Relaxed structures: NiAl3 with Bi on 12 of 24 Al sites

The cell and atoms relaxed within their starting symmetry. The learned potential PET-MAD chose the sites of any additives.

The crystal (Al12Bi12Ni8), relaxed in r2SCAN:
32
Lattice="10.7087 -0.2839 1.343 -3.3848 7.9637 -0.0258 -2.549 -3.5653 7.67" pbc="T T T"
Bi 3.363 5.95 1.014
Al -0.774 6.921 0.989
Al 1.644 3.186 1.168
Bi 7.19 5.738 1.244
Al 0.494 0.432 1.929
Bi -1.522 3.976 1.908
Ni 0.78 5.356 2.099
Al 4.871 -0.135 2.236
Ni 2.658 1.237 2.32
Ni -2.757 6.126 2.42
Ni -1.467 1.53 2.584
Bi 4.299 3.343 2.732
Al 2.603 -1.082 3.613
Al 0.727 2.51 3.586
Bi 6.551 1.213 4.068
Al -2.658 5.145 4.598
Al -1.704 2.396 4.705
Bi 9.045 -1.187 4.884
Bi 1.23 5.117 4.921
Bi 2.833 1.226 5.328
Ni 2.196 -1.447 5.94
Al 0.266 0.042 5.919
Ni 0.391 2.434 5.958
Ni -3.228 3.339 6.291
Ni -1.772 -0.89 6.556
Bi 5.271 4.189 6.588
Al -0.984 4.236 6.673
Bi 6.658 0.326 7.11
Al 0.18 -2.289 7.347
Al -1.671 1.585 7.267
Bi 3.503 -1.464 8.238
Bi 6.763 -2.658 8.874
